Relaxed structures from a DFT study of a Si dangling bond (backed by three Si, a centre of the Pb family) near the interface of SiO2 on Si(111) (model 2)

They can include metastable forms and reference structures, such as a clean host or a free molecule. Learned potentials proposed many of the starting structures, and made any amorphous part.

A periodic cell (H7O168Si366, net moment 1 μB), relaxed in HSE06:
541
Lattice="11.5491 13.3358 0 -11.5491 13.3358 0 0.6041 -0.0856 30.1759" pbc="T T T"
Si 2.17 3.252 0.808
Si -7.441 13.329 0.754
Si 4.106 13.329 0.758
Si 2.175 16.587 0.81
Si -1.722 3.319 0.949
Si 4 6.664 0.854
Si 0.187 6.861 0.921
Si -5.577 9.889 0.857
Si 5.973 9.89 0.859
Si -11.505 13.348 0.875
Si 0.043 13.348 0.874
Si -1.717 16.659 0.939
Si 4.005 19.996 0.853
Si 0.191 20.197 0.92
Si -3.687 6.613 1.028
Si 2.003 9.966 0.998
Si 6.018 16.631 1.006
Si -3.684 19.951 1.027
Si 2.005 23.302 0.998
Si -1.61 9.932 1.084
Si -5.549 16.647 1.08
Si -1.608 23.267 1.084
Si -3.724 13.345 1.154
Si 7.827 13.344 1.161
Si 2.067 5.529 1.546
Si -9.462 12.264 1.491
Si 2.085 12.263 1.492
Si 2.07 18.864 1.545
Si -7.546 8.873 1.646
Si 4.002 8.876 1.648
Si 0.216 2.214 1.662
Si -1.691 5.573 1.654
Si -3.632 8.855 1.713
Si -5.638 12.127 1.702
Si 5.911 12.127 1.706
Si -7.484 15.508 1.683
Si 4.074 15.51 1.684
Si 0.217 15.551 1.66
Si -5.639 18.882 1.724
Si -1.689 18.91 1.652
Si 5.912 18.865 1.72
Si -3.631 22.192 1.715
Si -1.772 12.181 1.779
Si 9.778 12.179 1.78
Si -3.623 15.581 1.84
Si 7.926 15.577 1.861
Si 0.219 8.89 2.088
Si 0.221 22.226 2.088
Si -9.451 12.229 3.923
Si 2.098 12.229 3.923
Si 0.199 2.204 4.032
Si -1.719 5.547 4.031
Si 2.091 5.523 3.957
Si -7.525 8.875 4.021
Si 4.024 8.876 4.023
Si -7.515 15.515 4.044
Si 0.2 15.54 4.03
Si 4.039 15.517 4.042
Si -1.717 18.884 4.029
Si 2.093 18.858 3.957
Si -3.657 8.876 4.07
Si -5.629 12.167 4.056
Si -1.753 12.197 4.114
Si 5.92 12.167 4.059
Si 9.797 12.196 4.115
Si -5.62 18.884 4.073
Si 5.929 18.877 4.067
Si -3.657 22.213 4.072
Si -3.657 15.558 4.16
Si 7.891 15.557 4.173
Si 0.196 8.868 4.35
Si 0.197 22.204 4.349
Si 0.192 4.423 4.82
Si -5.6 7.77 4.829
Si 5.949 7.777 4.837
Si -7.566 11.097 4.813
Si 3.982 11.097 4.815
Si -9.441 14.41 4.824
Si -5.597 14.404 4.838
Si 2.111 14.413 4.818
Si 5.951 14.402 4.846
Si -7.543 17.751 4.808
Si -3.664 17.801 4.848
Si 0.193 17.759 4.819
Si 4.006 17.751 4.813
Si -3.664 4.466 4.855
Si -1.77 7.737 4.911
Si 2.153 7.713 4.869
Si -3.688 11.09 4.857
Si 0.207 11.146 4.878
Si 7.862 11.09 4.859
Si -1.718 14.43 4.865
Si 9.831 14.43 4.867
Si 2.153 21.048 4.869
Si -1.769 21.073 4.911
Si 0.208 24.482 4.879
Si -3.667 4.447 7.207
Si 0.193 4.416 7.182
Si -1.763 7.743 7.248
Si 2.135 7.732 7.213
Si -5.6 7.767 7.19
Si 5.949 7.77 7.196
Si -7.536 11.097 7.175
Si -3.676 11.091 7.201
Si 0.198 11.125 7.22
Si 4.012 11.098 7.177
Si 7.874 11.092 7.203
Si -9.439 14.407 7.19
Si -5.599 14.409 7.192
Si -1.729 14.423 7.215
Si 2.112 14.409 7.186
Si 5.949 14.408 7.198
Si 9.82 14.422 7.217
Si -7.529 17.755 7.176
Si -3.666 17.783 7.201
Si 0.193 17.752 7.181
Si 4.02 17.755 7.18
Si -1.763 21.078 7.248
Si 2.136 21.068 7.212
Si 0.198 24.461 7.22
Si -1.741 3.316 7.97
Si 2.111 3.293 7.972
Si 0.191 6.636 7.972
Si 4.046 6.635 7.996
Si -3.694 6.655 8.018
Si -5.606 9.992 7.966
Si -1.737 9.991 7.966
Si 2.109 9.974 7.966
Si 5.943 9.994 7.971
Si -11.359 13.326 8.023
Si -7.517 13.307 7.998
Si -3.669 13.312 7.98
Si 0.191 13.327 8.02
Si 4.031 13.306 8.001
Si 7.88 13.311 7.983
Si -5.594 16.643 7.95
Si 2.11 16.629 7.972
Si 5.955 16.643 7.954
Si -1.741 16.652 7.968
Si -3.694 19.99 8.017
Si 0.191 19.972 7.971
Si 4.046 19.971 7.996
Si -1.737 23.327 7.967
Si 2.11 23.31 7.966
Si -1.74 3.304 10.323
Si 2.117 3.284 10.331
Si 0.191 6.637 10.321
Si 4.03 6.651 10.343
Si -5.59 9.994 10.321
Si -1.735 9.99 10.32
Si 2.114 9.987 10.312
Si 5.959 9.995 10.324
Si -3.675 13.305 10.337
Si 7.875 13.304 10.339
Si -5.589 16.639 10.312
Si -1.74 16.64 10.321
Si 2.117 16.619 10.331
Si 5.96 16.639 10.315
Si 0.191 19.973 10.32
Si 4.03 19.987 10.343
Si -1.735 23.325 10.321
Si 2.115 23.323 10.312
Si -3.692 6.651 10.363
Si -7.506 13.306 10.364
Si 0.184 13.312 10.366
Si 4.042 13.306 10.367
Si 11.732 13.311 10.369
Si -3.692 19.987 10.361
Si 0.18 2.195 11.128
Si -1.748 5.533 11.076
Si 2.112 5.507 11.093
Si -3.662 8.889 11.108
Si 0.195 8.871 11.079
Si 4.037 8.895 11.102
Si 7.887 8.889 11.108
Si -9.437 12.198 11.133
Si -1.753 12.205 11.133
Si 2.111 12.198 11.134
Si 9.795 12.204 11.135
Si -7.496 15.533 11.14
Si -3.664 15.525 11.108
Si 0.18 15.531 11.127
Si 4.053 15.533 11.142
Si 7.885 15.525 11.11
Si 2.112 18.842 11.092
Si -5.618 18.853 11.114
Si -1.747 18.869 11.075
Si 5.931 18.853 11.116
Si 0.195 22.207 11.079
Si 4.038 22.231 11.101
Si -5.584 12.192 11.169
Si 5.965 12.193 11.171
Si -1.755 5.53 13.412
Si 2.106 5.491 13.438
Si 0.212 8.874 13.421
Si 4.041 8.927 13.449
Si 2.106 18.827 13.437
Si -1.754 18.866 13.411
Si 0.212 22.209 13.421
Si 4.041 22.262 13.449
Si 0.178 2.183 13.48
Si -3.648 8.884 13.46
Si 7.901 8.883 13.46
Si -9.443 12.205 13.489
Si -5.574 12.18 13.55
Si -1.765 12.204 13.493
Si 2.105 12.205 13.489
Si 9.784 12.204 13.494
Si -7.474 15.533 13.51
Si -3.656 15.519 13.465
Si 0.178 15.519 13.479
Si 4.075 15.533 13.511
Si 7.893 15.519 13.467
Si -5.646 18.855 13.456
Si 5.904 18.855 13.457
Si 5.975 12.18 13.552
Si 2.149 7.729 14.134
Si 2.15 21.065 14.133
Si 0.152 4.41 14.201
Si -5.599 7.766 14.155
Si -1.706 7.753 14.168
Si 5.95 7.765 14.155
Si 0.163 11.093 14.234
Si -9.418 14.435 14.237
Si 2.131 14.435 14.238
Si 0.152 17.746 14.2
Si -3.695 17.764 14.159
Si 7.854 17.764 14.16
Si -1.706 21.089 14.168
Si 0.164 24.428 14.234
Si 4.001 4.409 14.336
Si -5.548 14.403 14.321
Si -1.742 14.421 14.315
Si 6.001 14.404 14.323
Si 9.807 14.42 14.316
Si 4.001 17.745 14.336
Si -7.537 11.136 14.358
Si -3.64 11.066 14.366
Si 4.012 11.136 14.358
Si 7.909 11.065 14.367
Si 2.203 7.697 16.448
Si 2.203 21.032 16.447
Si 0.111 4.401 16.535
Si -1.635 7.724 16.496
Si -5.585 7.787 16.474
Si 5.963 7.787 16.474
Si 0.111 17.736 16.534
Si -3.742 17.794 16.477
Si 7.807 17.794 16.478
Si -1.635 21.06 16.495
Si 0.153 11.084 16.581
Si -9.402 14.448 16.584
Si 2.146 14.448 16.584
Si 0.154 24.419 16.581
Si 3.974 4.388 16.733
Si -5.478 14.396 16.697
Si -1.748 14.418 16.702
Si 6.071 14.396 16.698
Si 9.801 14.418 16.703
Si 3.975 17.724 16.733
Si -3.597 10.999 16.762
Si 7.951 10.999 16.763
Si -7.557 11.185 16.76
Si 3.992 11.185 16.761
Si -3.631 6.698 17.164
Si 2.043 9.887 17.245
Si -3.631 20.034 17.163
Si 2.044 23.223 17.245
Si -1.877 3.378 17.348
Si 0.3 6.606 17.256
Si -5.63 9.971 17.346
Si 5.918 9.971 17.346
Si -1.877 16.714 17.347
Si 0.3 19.941 17.255
Si 1.956 3.296 17.424
Si 4.119 6.657 17.386
Si 0.245 13.325 17.356
Si 11.794 13.325 17.356
Si -5.578 16.649 17.385
Si 1.957 16.631 17.424
Si 5.971 16.649 17.386
Si 4.119 19.993 17.386
Si -1.636 9.837 17.504
Si -7.465 13.5 17.541
Si 4.084 13.5 17.542
Si -1.636 23.173 17.503
Si -3.591 13.204 17.59
Si 7.958 13.204 17.591
O -3.65 6.78 18.796
O 1.697 9.525 18.827
O -3.651 20.115 18.794
O 1.698 22.861 18.827
H -5.462 16.71 18.87
H 6.087 16.711 18.871
O 0.356 0.058 19
O 1.631 3.229 19.045
O -2.153 3.617 18.964
O 4.251 6.824 19.029
O 0.355 13.394 19
O 1.632 16.565 19.044
O -2.152 16.953 18.963
O 4.252 20.16 19.028
O -7.373 13.997 19.13
O 4.175 13.997 19.131
Si 0.553 6.664 19.583
Si -5.969 9.768 19.633
Si 5.579 9.767 19.633
Si 0.553 19.999 19.582
Si -1.375 9.117 19.798
Si -1.375 22.453 19.797
O -7.547 9.819 19.973
O 4.002 9.819 19.974
O -9.406 11.727 19.982
O 2.142 11.727 19.982
Si -3.291 13.278 19.981
Si 8.257 13.278 19.983
Si -3.941 7.603 20.131
O -0.558 7.738 20.053
Si 2.428 10.144 20.135
O -2.47 14.636 20.134
O 9.078 14.636 20.136
Si -3.941 20.939 20.13
O -0.558 21.073 20.052
Si 2.429 23.479 20.135
O 0.308 5.19 20.236
O 1.979 7.163 20.185
O -5.356 8.369 20.164
O 6.193 8.368 20.164
O 0.308 18.526 20.236
O 1.979 20.498 20.184
Si -10.363 12.978 20.314
Si 1.185 12.977 20.315
Si -2.034 2.816 20.361
Si 0.824 3.652 20.384
O -2.861 8.785 20.353
O -5.264 10.973 20.446
O 6.285 10.973 20.447
Si -2.033 16.151 20.359
Si 0.825 16.988 20.383
O -2.861 22.12 20.351
Si 3.499 6.697 20.453
Si 3.5 20.033 20.451
O -0.468 2.762 20.734
O -2.417 12.12 20.725
O 9.132 12.121 20.725
Si -7.733 14.024 20.719
Si 3.816 14.023 20.719
O -0.467 16.098 20.732
O -0.686 10.23 20.754
O -0.686 23.566 20.754
O 3.553 5.142 20.876
O -4.658 13.417 20.859
O 6.89 13.416 20.86
O -9.343 14.103 20.852
O 2.205 14.103 20.852
O 3.554 18.478 20.876
O -3.949 19.794 21.248
O -3.949 6.46 21.25
O -7.143 12.648 21.332
O 4.405 12.647 21.332
H 1.938 9.628 21.407
Si -5.594 12.218 21.411
Si 5.954 12.218 21.412
H 1.939 22.964 21.407
Si -1.111 11.59 21.515
Si 10.439 11.591 21.515
O 0.108 12.643 21.454
O -2.977 16.771 21.507
O 8.571 16.771 21.508
O 0.108 25.979 21.454
O 1.805 3.416 21.646
O -7.086 15.2 21.626
O 4.462 15.199 21.627
O 1.805 16.752 21.646
O 4.085 7.48 21.74
O 4.086 20.817 21.738
Si 2.835 4.522 22.186
Si 2.835 17.858 22.185
O 1.872 5.668 22.847
O 1.872 19.004 22.845
Si -3.961 19.796 22.848
Si -3.962 6.46 22.851
O -6.475 9.491 23.022
O 5.074 9.489 23.025
O -5.304 11.87 22.95
O 6.243 11.869 22.952
O -5.059 16.044 23.05
Si -3.622 16.79 22.993
Si 7.926 16.789 22.994
Si 4.824 7.894 23.108
O -1.311 11.302 23.084
O 10.239 11.302 23.083
Si -6.672 15.869 23.052
Si 4.876 15.868 23.054
O 6.49 16.042 23.051
O -7.553 17.249 23.133
O 3.995 17.248 23.133
Si 4.824 21.232 23.106
O -2.625 7.224 23.303
O 6.237 7.165 23.349
O -2.625 20.566 23.298
O -5.313 7.166 23.35
O -3.925 18.307 23.424
O 7.62 18.305 23.425
O -0.511 4.556 23.665
O -0.511 17.892 23.662
Si 0.676 5.64 23.932
Si -5.648 10.594 23.868
Si 5.901 10.592 23.87
Si 0.674 18.977 23.929
O -2.509 16.202 24.032
O 9.04 16.202 24.033
O -0.1 7.07 24.137
O -0.102 20.407 24.135
O -4.227 9.96 24.281
O 7.323 9.961 24.282
O 3.938 7.532 24.419
O -7.05 15.038 24.389
O 4.498 15.038 24.39
O 3.934 20.872 24.415
Si -1.651 7.403 24.561
Si -0.859 11.576 24.612
Si -1.096 16.728 24.65
Si -1.653 20.741 24.558
Si -0.857 24.912 24.611
O 0.027 2.246 24.715
Si -1.097 3.392 24.651
O 0.028 15.582 24.716
O -0.191 13.033 24.782
O 11.362 13.033 24.781
O -1.951 8.874 25.133
O 4.983 11.048 25.111
O -6.567 11.051 25.108
O -1.951 22.211 25.134
O 0.248 10.516 25.155
O 0.248 23.851 25.154
O 1.454 5.125 25.254
O -9.306 14.145 25.289
O 2.241 14.14 25.285
O 1.452 18.462 25.252
Si 0.627 0.938 25.435
Si -3.094 9.98 25.416
Si 8.456 9.982 25.418
Si 0.626 14.273 25.435
O -2.25 11.369 25.452
O 9.301 11.372 25.451
O -2.1 6.398 25.74
O -2.108 19.734 25.733
Si -7.851 14.717 25.76
Si 3.694 14.715 25.76
Si 3.917 7.53 26.038
Si 3.915 20.87 26.033
O -1.318 3.98 26.162
O 2.583 10.774 26.241
O -1.318 17.319 26.16
O 2.582 24.121 26.242
Si -7.388 10.536 26.406
Si 4.163 10.531 26.409
O 2.417 7.187 26.533
O 2.418 20.521 26.531
O -7.159 8.958 26.604
O 4.398 8.953 26.607
Si 1.025 10.544 26.576
Si 1.024 23.883 26.576
Si 1.595 5.81 26.704
O 4.905 6.434 26.686
O -6.936 13.715 26.651
O 4.61 13.716 26.655
O -8.096 16.008 26.706
O 3.44 16.006 26.704
Si 1.589 19.148 26.702
O 4.911 19.781 26.68
Si -1.37 5.46 26.82
O -3.946 9.732 26.772
O 7.604 9.738 26.774
Si -1.375 18.8 26.815
O 0.33 1.016 27.022
O 0.332 14.351 27.022
O 0.084 6.045 27.194
O 0.077 19.391 27.186
O 0.752 9.2 27.45
O 0.756 22.538 27.45
O 0.475 11.774 27.451
O 0.467 25.11 27.451
O -4.583 12.787 27.593
O 6.962 12.79 27.6
O 2.367 4.838 27.71
O -6.803 11.336 27.675
O 4.744 11.336 27.677
O -1.813 13.085 27.684
O 9.732 13.091 27.688
O 2.349 18.17 27.711
Si -6.21 12.838 27.806
Si 5.336 12.838 27.809
Si -0.214 13.146 27.943
Si 11.332 13.148 27.944
Si 3.422 3.649 27.981
Si 3.412 16.987 27.977
Si 5.32 5.878 28.145
Si 5.319 19.219 28.138
O -2.195 5.524 28.208
O -6.651 17.645 28.195
O 4.885 17.654 28.175
O -2.197 18.865 28.203
O -4.652 6.096 28.309
O -4.652 19.439 28.311
Si -3.673 9.592 28.356
Si 7.877 9.597 28.359
Si -3.168 12.557 28.378
Si 8.378 12.562 28.384
O -2.907 8.158 28.493
O -2.906 21.499 28.494
O -2.913 10.98 28.742
O 8.635 10.985 28.747
Si -3.231 6.597 28.895
Si -3.23 19.937 28.895
H -1.699 3.771 29.024
Si 0.792 8.953 29.049
H -1.693 17.106 29.015
Si 0.794 22.29 29.049
O 2.937 2.937 29.348
O -6.599 13.363 29.291
O 4.945 13.362 29.294
O 2.943 16.275 29.349
O 4.586 6.642 29.372
O -4.944 9.571 29.373
O 6.605 9.574 29.375
O 4.589 19.979 29.37
O -1.156 3.12 29.481
O 0.785 7.385 29.532
O 0.256 13.373 29.457
O 11.805 13.373 29.458
O -1.138 16.464 29.471
O 0.789 20.721 29.531
O 2.173 9.643 29.586
O 2.175 22.98 29.586
O -0.52 9.689 29.68
O -3.284 13.432 29.712
O 8.262 13.437 29.719
H 6.732 16.509 29.698
O -0.519 23.024 29.679
